Relaxed surfaces of Mg2Pd5Tl (Pbam)

Miller indices refer to the conventional cell with roughly a = 5.7 Å, b = 11.2 Å, c = 4.2 Å. A slab's termination, or an adsorbate's site, needn't be the most stable one. Unless it was free, the lattice is the bulk crystal's, which may come from another functional.

A (201) slab with CO added as an adsorbate (CMg16OPd40Tl8), relaxed in RPBE with the first 32 atoms held:
66
Lattice="10.2085 0 0 0 11.3196 0 0 0 22.0683" pbc="T T F"
Tl 8.468 5.732 5.845
Tl 3.364 11.247 5.845
Mg 0.556 1.629 6.059
Pd 3.13 2.773 6.069
Pd 8.234 2.887 6.069
Mg 5.661 4.031 6.059
Pd 5.83 1.269 6.156
Pd 0.726 4.391 6.156
Pd 8.434 0.042 6.355
Pd 3.33 5.618 6.355
Pd 6.034 6.958 6.486
Mg 1.025 7.247 6.513
Mg 6.13 9.732 6.513
Pd 0.93 10.021 6.486
Pd 3.54 8.512 6.555
Pd 8.644 8.467 6.555
Pd 2.31 1.272 8.393
Mg 7.322 1.622 8.358
Pd 4.771 2.822 8.363
Pd 9.875 2.838 8.363
Mg 2.218 4.037 8.358
Pd 7.414 4.388 8.393
Pd 10.029 5.681 8.575
Pd 4.925 11.298 8.575
Tl 10.059 0.012 8.653
Tl 4.954 5.648 8.653
Pd 2.519 7.038 8.774
Pd 7.623 9.941 8.774
Mg 7.717 7.211 8.854
Pd 0.047 8.496 8.868
Pd 5.151 8.483 8.868
Mg 2.613 9.768 8.854
Mg 3.789 1.555 10.7
Pd 1.248 2.834 10.709
Pd 6.373 2.829 10.713
Mg 8.899 4.107 10.709
Pd 8.989 1.368 10.815
Pd 3.893 4.279 10.795
Tl 6.547 0.002 10.946
Tl 1.453 5.672 10.914
Pd 1.469 0.023 10.989
Pd 6.594 5.638 10.996
Pd 9.203 6.939 11.17
Mg 4.187 7.287 11.21
Pd 1.64 8.496 11.201
Pd 6.738 8.494 11.204
Mg 9.286 9.697 11.194
Pd 4.098 10.062 11.186
Pd 2.899 2.783 13.002
Mg 0.3 1.575 13.065
Mg 5.371 4.089 13.052
Pd 0.347 4.337 13.057
Pd 7.968 2.815 13.167
Pd 3.064 5.694 13.204
Pd 5.542 1.3 13.278
Pd 5.667 6.919 13.41
Pd 0.547 10.057 13.389
Pd 8.142 11.294 13.415
Mg 0.733 7.285 13.504
Pd 8.37 8.449 13.482
Pd 3.256 8.537 13.502
Mg 5.822 9.647 13.523
Tl 3.029 0.057 13.694
Tl 8.149 5.606 13.714
C 7.209 1.453 14.604
O 7.211 1.529 15.792

A (201) slab with CO added as an adsorbate (CMg16OPd40Tl8), relaxed in RPBE with the first 32 atoms held:
66
Lattice="10.2085 0 0 0 11.3196 0 0 0 22.0683" pbc="T T F"
Tl 8.468 5.732 5.845
Tl 3.364 11.247 5.845
Mg 0.556 1.629 6.059
Pd 3.13 2.773 6.069
Pd 8.234 2.887 6.069
Mg 5.661 4.031 6.059
Pd 5.83 1.269 6.156
Pd 0.726 4.391 6.156
Pd 8.434 0.042 6.355
Pd 3.33 5.618 6.355
Pd 6.034 6.958 6.486
Mg 1.025 7.247 6.513
Mg 6.13 9.732 6.513
Pd 0.93 10.021 6.486
Pd 3.54 8.512 6.555
Pd 8.644 8.467 6.555
Pd 2.31 1.272 8.393
Mg 7.322 1.622 8.358
Pd 4.771 2.822 8.363
Pd 9.875 2.838 8.363
Mg 2.218 4.037 8.358
Pd 7.414 4.388 8.393
Pd 10.029 5.681 8.575
Pd 4.925 11.298 8.575
Tl 10.059 0.012 8.653
Tl 4.954 5.648 8.653
Pd 2.519 7.038 8.774
Pd 7.623 9.941 8.774
Mg 7.717 7.211 8.854
Pd 0.047 8.496 8.868
Pd 5.151 8.483 8.868
Mg 2.613 9.768 8.854
Mg 3.794 1.566 10.711
Pd 6.359 2.837 10.707
Pd 1.261 2.851 10.705
Mg 8.898 4.118 10.712
Pd 9 1.389 10.797
Pd 3.884 4.307 10.817
Tl 1.456 5.693 10.926
Tl 6.556 11.318 10.908
Pd 1.485 0.029 10.998
Pd 6.575 5.649 11.019
Pd 9.191 6.943 11.169
Mg 4.186 7.287 11.196
Pd 1.629 8.512 11.205
Pd 6.726 8.487 11.205
Mg 9.283 9.707 11.206
Pd 4.091 10.051 11.197
Pd 2.864 2.814 13.018
Pd 7.979 2.858 13.016
Pd 5.471 1.305 13.072
Mg 0.278 1.595 13.065
Mg 5.395 4.057 13.061
Pd 0.369 4.374 13.075
Pd 8.185 11.29 13.205
Pd 3.09 5.691 13.338
Pd 0.575 10.045 13.404
Pd 5.631 6.96 13.477
Mg 0.685 7.29 13.492
Pd 8.354 8.44 13.488
Mg 5.85 9.737 13.496
Pd 3.252 8.509 13.552
Tl 3.031 0.088 13.715
Tl 8.137 5.596 13.717
C 3.973 6.946 14.789
O 3.95 6.845 15.975
